Relaxed crystal structures

Y4MnS7 (Cm), relaxed in r2SCAN+rVV10:
{"group": "Cm", "cell": {"a": 12.497, "b": 3.795, "c": 11.426, "beta": 105.28}, "sites": [["Y", "2a", 0, 0, 0], ["Y", "2a", 0.1171, 0, 0.4392], ["Y", "2a", 0.3077, 0, 0.2038], ["Y", "2a", 0.6928, 0, 0.7978], ["Mn", "2a", 0.8877, 0, 0.5842], ["S", "2a", 0.0355, 0, 0.7815], ["S", "2a", 0.272, 0, 0.6535], ["S", "2a", 0.3388, 0, 0.9539], ["S", "2a", 0.5012, 0, 0.5148], ["S", "2a", 0.6606, 0, 0.058], ["S", "2a", 0.7474, 0, 0.3667], ["S", "2a", 0.9648, 0, 0.2218]]}

ZnMnF6 (R-3), relaxed in r2SCAN+rVV10:
{"group": "R-3", "cell": {"a": 4.842, "c": 13.282}, "sites": [["Mn", "3a", 0, 0, 0], ["Zn", "3b", 0, 0, 0.5], ["F", "18f", 0.2962, 0.3118, 0.0789]]}

MnTiF8 (C2/m), relaxed in r2SCAN+rVV10:
{"group": "C2/m", "cell": {"a": 9.421, "b": 5.412, "c": 4.616, "beta": 90.33}, "sites": [["Mn", "2a", 0, 0, 0], ["Ti", "2d", 0, 0.5, 0.5], ["F", "4i", 0.1562, 0, 0.2018], ["F", "4i", 0.3376, 0, 0.6899], ["F", "8j", 0.0721, 0.2435, 0.7594]]}

TiF4 (I4/mmm), no spin, relaxed in r2SCAN+rVV10:
{"group": "I4/mmm", "cell": {"a": 3.871, "c": 7.843}, "sites": [["Ti", "2a", 0, 0, 0], ["F", "4c", 0, 0.5, 0], ["F", "4e", 0, 0, 0.2269]]}

MnSbF9 (P-3), relaxed in r2SCAN+rVV10:
{"group": "P-3", "cell": {"a": 4.866, "c": 13.399}, "sites": [["Mn", "2d", "1/3", "2/3", 0.1514], ["Sb", "2d", "2/3", "1/3", 0.3397], ["F", "6g", 0.0458, 0.6947, 0.0889], ["F", "6g", 0.636, 0.6304, 0.2475], ["F", "6g", 0.6791, 0.0117, 0.4094]]}

MnGeF8 (C2/m), relaxed in r2SCAN+rVV10:
{"group": "C2/m", "cell": {"a": 9.426, "b": 5.304, "c": 4.536, "beta": 89.24}, "sites": [["Mn", "2a", 0, 0, 0], ["Ge", "2d", 0, 0.5, 0.5], ["F", "4i", 0.1565, 0, 0.196], ["F", "4i", 0.3443, 0, 0.691], ["F", "8j", 0.0735, 0.2489, 0.7513]]}

PbMnF8 (C2/m), relaxed in r2SCAN+rVV10:
{"group": "C2/m", "cell": {"a": 9.668, "b": 5.54, "c": 4.797, "beta": 91.87}, "sites": [["Mn", "2a", 0, 0, 0], ["Pb", "2d", 0, 0.5, 0.5], ["F", "4i", 0.1335, 0, 0.2563], ["F", "4i", 0.3293, 0, 0.7025], ["F", "8j", 0.0876, 0.2368, 0.8023]]}

NiMnF8 (C2/m), relaxed in r2SCAN+rVV10:
{"group": "C2/m", "cell": {"a": 9.497, "b": 5.194, "c": 4.527, "beta": 88.15}, "sites": [["Mn", "2a", 0, 0, 0], ["Ni", "2d", 0, 0.5, 0.5], ["F", "4i", 0.1528, 0, 0.2019], ["F", "4i", 0.3456, 0, 0.7019], ["F", "8j", 0.0778, 0.2472, 0.7565]]}

NiMnF8 (Imm2), relaxed in r2SCAN+rVV10:
{"group": "Imm2", "cell": {"a": 6.255, "b": 6.127, "c": 5.588}, "sites": [["Mn", "2a", 0, 0, 0], ["Ni", "2b", 0, 0.5, 0.2666], ["F", "4d", 0, 0.2053, 0.2673], ["F", "4d", 0, 0.2056, 0.7976], ["F", "4c", 0.2957, 0, 1.014], ["F", "4c", 0.3025, 0, 0.5563]]}

NiMnF8 (P-421m), relaxed in r2SCAN+rVV10:
{"group": "P-42_1m", "cell": {"a": 4.467, "c": 10.864}, "sites": [["Mn", "2c", 0, 0.5, 0.1863], ["Ni", "2c", 0, 0.5, 0.6855], ["F", "4e", 0.196, 0.696, 0.079], ["F", "4e", 0.2134, 0.7134, 0.3145], ["F", "4e", 0.2076, 0.7076, 0.8089], ["F", "4e", 0.1921, 0.6921, 0.5754]]}

NiMnF8 (P21212), relaxed in r2SCAN+rVV10:
{"group": "P2_12_12", "cell": {"a": 4.518, "b": 4.398, "c": 10.85}, "sites": [["Mn", "2b", 0, 0.5, 0.1863], ["Ni", "2b", 0, 0.5, 0.6857], ["F", "4c", 0.176, 0.7159, 0.0789], ["F", "4c", 0.1917, 0.7364, 0.3143], ["F", "4c", 0.1856, 0.731, 0.8088], ["F", "4c", 0.1733, 0.7111, 0.5755]]}

AgMnF9 (P-3), relaxed in r2SCAN+rVV10:
{"group": "P-3", "cell": {"a": 4.819, "c": 13.134}, "sites": [["Mn", "2d", "1/3", "2/3", 0.155], ["Ag", "2d", "2/3", "1/3", 0.3339], ["F", "6g", 0.0408, 0.6891, 0.0897], ["F", "6g", 0.6453, 0.6623, 0.2492], ["F", "6g", 0.6935, 0.0315, 0.4162]]}

MnAuF9 (P-3), relaxed in r2SCAN+rVV10:
{"group": "P-3", "cell": {"a": 4.843, "c": 13.293}, "sites": [["Mn", "2d", "1/3", "2/3", 0.1527], ["Au", "2d", "2/3", "1/3", 0.3318], ["F", "6g", 0.0367, 0.6827, 0.0898], ["F", "6g", 0.65, 0.6623, 0.2486], ["F", "6g", 0.6867, 0.0278, 0.4131]]}

NiMnF8 (Pmmn), relaxed in r2SCAN+rVV10:
{"group": "Pmmn", "origin": 1, "cell": {"a": 6.278, "b": 6.246, "c": 5.506}, "sites": [["Mn", "2a", 0, 0, 0.743], ["Ni", "2b", 0, 0.5, 0.0083], ["F", "4f", 0.2131, 0, -0.0007], ["F", "4f", 0.1957, 0, 0.5304], ["F", "4e", 0, 0.2962, 0.7576], ["F", "4e", 0, 0.3019, 0.2215]]}

NiMnF8 (I-4), relaxed in r2SCAN+rVV10:
{"group": "I-4", "cell": {"a": 12.431, "c": 5.678}, "sites": [["Mn", "8g", 0.1304, 0.1219, 0.8554], ["Ni", "8g", 0.3781, 0.1261, 0.1217], ["F", "8g", 0.2335, 0.1272, 0.111], ["F", "8g", 0.026, 0.1312, 0.1074], ["F", "8g", 0.2291, 0.1169, 0.6502], ["F", "8g", 0.0273, 0.1155, 0.6596], ["F", "8g", 0.37, 0.2297, 0.3609], ["F", "8g", 0.371, 0.0235, 0.3634], ["F", "8g", 0.3833, 0.2247, 0.9127], ["F", "8g", 0.3846, 0.0281, 0.9122]]}

NiMnF8 (P2/c), relaxed in r2SCAN+rVV10:
{"group": "P2/n", "cell": {"a": 6.269, "b": 5.499, "c": 6.242, "beta": 91.26}, "sites": [["Mn", "2e", 0.25, 0.7432, 0.25], ["Ni", "2f", 0.25, 0.0078, 0.75], ["F", "4g", 0.4635, 0.9996, 0.2673], ["F", "4g", 0.4457, 0.5303, 0.2648], ["F", "4g", 0.234, 0.7575, 0.5458], ["F", "4g", 0.2338, 0.2212, 0.552]]}
